Relaxed point defects in MgRuSi (P-62m)

Each is one defect in a periodic cell, named by the atoms that it adds and removes. Nearby atoms may have rearranged, and its site needn't be the most stable one. Unless it was free, the lattice is the bulk crystal's, which may come from another functional.

One Mg vacancy (Mg17Ru18Si18), relaxed in r2SCAN:
53
Lattice="3.3681 -5.8337 6.6385 -6.7361 0 6.6385 -3.3681 -5.8337 -6.6385" pbc="T T T"
Si -3.412 -5.834 -4.999
Mg -1.931 -8.057 -1.764
Mg -1.931 -3.61 -1.764
Si -3.344 -5.834 -1.672
Mg -6.003 -5.834 -1.58
Si -3.333 -9.678 -0.092
Si -3.333 -1.989 -0.092
Ru -0.904 -10.07 -0.032
Ru -4.22 -7.402 0.003
Ru -8.331 -5.834 0.035
Ru -1.531 -5.834 0.017
Ru -4.22 -4.266 0.003
Ru -0.904 -1.597 -0.032
Si -6.683 -7.595 0.337
Si -6.683 -4.073 0.337
Mg -5.373 -9.45 1.628
Mg -5.373 -2.217 1.628
Mg -2.052 -8.085 1.661
Si -3.456 -5.834 1.667
Mg 0.735 -5.834 1.725
Mg -2.052 -3.582 1.661
Si -6.656 -7.624 2.978
Si -6.656 -4.044 2.978
Ru -8.331 -5.834 3.241
Ru -0.936 -10.095 3.325
Si -3.35 -9.738 3.31
Ru -4.23 -7.428 3.302
Ru -4.23 -4.24 3.302
Si -3.35 -1.93 3.31
Ru -0.936 -1.572 3.325
Si -0.039 -7.782 3.398
Ru -1.561 -5.834 3.354
Si -0.039 -3.886 3.398
Mg -6.017 -5.834 4.897
Mg -5.396 -9.351 4.982
Si -3.4 -5.834 4.997
Mg 0.789 -5.834 4.964
Mg -5.396 -2.317 4.982
Mg -2.164 -8.178 5.083
Mg -2.164 -3.49 5.083
Ru -1.552 -5.834 6.604
Si -6.725 -7.743 6.652
Ru -4.312 -7.388 6.691
Ru -4.312 -4.28 6.691
Si -6.725 -3.925 6.652
Mg 0.723 -5.834 8.235
Mg -5.496 -9.368 8.313
Si -3.373 -5.834 8.303
Mg -5.496 -2.299 8.313
Ru -4.275 -7.397 9.935
Ru -1.521 -5.834 9.944
Ru -4.275 -4.27 9.935
Si -3.331 -5.834 11.597

One Ru vacancy (Mg18Ru17Si18), relaxed in r2SCAN:
53
Lattice="3.3681 -5.8337 6.6385 -6.7361 0 6.6385 -3.3681 -5.8337 -6.6385" pbc="T T T"
Si -3.387 -5.834 -4.978
Mg -2.034 -8.101 -1.665
Mg -2.034 -3.566 -1.665
Mg -6.048 -5.834 -1.564
Si -3.359 -5.834 -1.646
Ru -0.922 -10.088 0.019
Ru -4.247 -7.445 -0.011
Ru -1.546 -5.834 0.042
Ru -4.247 -4.223 -0.011
Ru -0.922 -1.579 0.019
Si -0.005 -7.789 0.061
Si -0.005 -3.878 0.061
Mg -6.094 -5.834 1.559
Mg -5.366 -9.438 1.721
Mg -2.102 -8.131 1.698
Si -3.401 -5.834 1.658
Mg 0.765 -5.834 1.671
Mg -2.102 -3.536 1.698
Mg -5.366 -2.229 1.721
Ru -0.901 -10.104 3.344
Si -6.734 -7.763 3.271
Si 0.038 -7.81 3.255
Ru -4.287 -7.389 3.315
Ru -8.322 -5.834 3.339
Ru -1.562 -5.834 3.274
Ru -4.287 -4.278 3.315
Si -6.734 -3.905 3.271
Si 0.038 -3.858 3.255
Ru -0.901 -1.563 3.344
Si -3.374 -9.738 3.452
Si -3.374 -1.929 3.452
Mg -1.994 -8.028 4.906
Mg 0.737 -5.834 4.936
Mg -1.994 -3.639 4.906
Mg -5.429 -9.401 5.022
Mg -6.019 -5.834 4.982
Si -3.388 -5.834 4.957
Mg -5.429 -2.266 5.022
Si -3.225 -9.551 6.591
Si 0.013 -7.758 6.623
Ru -4.266 -7.372 6.644
Ru -1.561 -5.834 6.613
Ru -4.266 -4.296 6.644
Si 0.013 -3.909 6.623
Si -3.225 -2.117 6.591
Mg -5.356 -9.47 8.234
Mg -5.356 -2.197 8.234
Si -3.352 -5.834 8.308
Mg 0.717 -5.834 8.355
Ru -4.27 -7.406 9.954
Ru -1.604 -5.834 9.986
Ru -4.27 -4.262 9.954
Si -3.378 -5.834 11.659

One Si vacancy (Mg18Ru18Si17), relaxed in r2SCAN:
53
Lattice="3.3681 -5.8337 6.6385 -6.7361 0 6.6385 -3.3681 -5.8337 -6.6385" pbc="T T T"
Si -3.363 -5.829 -4.963
Si -3.372 -5.855 -1.674
Mg -5.992 -5.834 -1.662
Mg -2.072 -3.562 -1.665
Mg -1.89 -8.06 -1.533
Ru -0.984 -10.232 0.001
Si -6.736 -7.778 0.007
Ru -4.257 -7.415 0.011
Ru -8.29 -5.812 0.011
Ru -1.633 -5.699 0.001
Ru -4.297 -4.26 -0.012
Si -0.014 -3.899 -0.004
Ru -0.898 -1.591 -0.012
Mg -1.899 -8.06 1.539
Mg 0.705 -5.993 1.539
Mg -5.427 -9.402 1.652
Mg -5.985 -5.833 1.652
Si -3.366 -5.84 1.675
Mg -2.06 -3.555 1.675
Mg -5.417 -2.272 1.675
Ru -0.919 -10.092 3.325
Si -3.382 -9.687 3.324
Si -6.736 -7.778 3.282
Si 0 -7.778 3.347
Ru -4.277 -7.409 3.321
Ru -8.286 -5.833 3.321
Ru -1.544 -5.825 3.325
Ru -4.29 -4.266 3.319
Si -6.76 -3.919 3.324
Si 0.038 -3.895 3.324
Si -3.368 -1.945 3.323
Ru -0.897 -1.582 3.319
Mg -2.049 -8.092 4.973
Si -3.385 -5.82 4.965
Mg 0.753 -5.847 4.973
Mg -2.056 -3.561 4.976
Mg -5.424 -2.273 4.976
Mg -5.547 -9.274 5.106
Mg -6.036 -6.001 5.106
Si -3.37 -9.706 6.634
Si 0 -7.778 6.636
Ru -4.119 -7.403 6.639
Ru -1.541 -5.816 6.626
Ru -4.294 -4.273 6.649
Si 0.016 -3.896 6.634
Mg -5.542 -9.282 8.177
Si -3.375 -5.832 8.314
Mg 0.741 -5.84 8.313
Mg -5.429 -2.266 8.29
Ru -4.273 -7.417 9.963
Ru -1.55 -5.819 9.957
Ru -4.278 -4.259 9.959
Si -3.348 -5.826 11.604
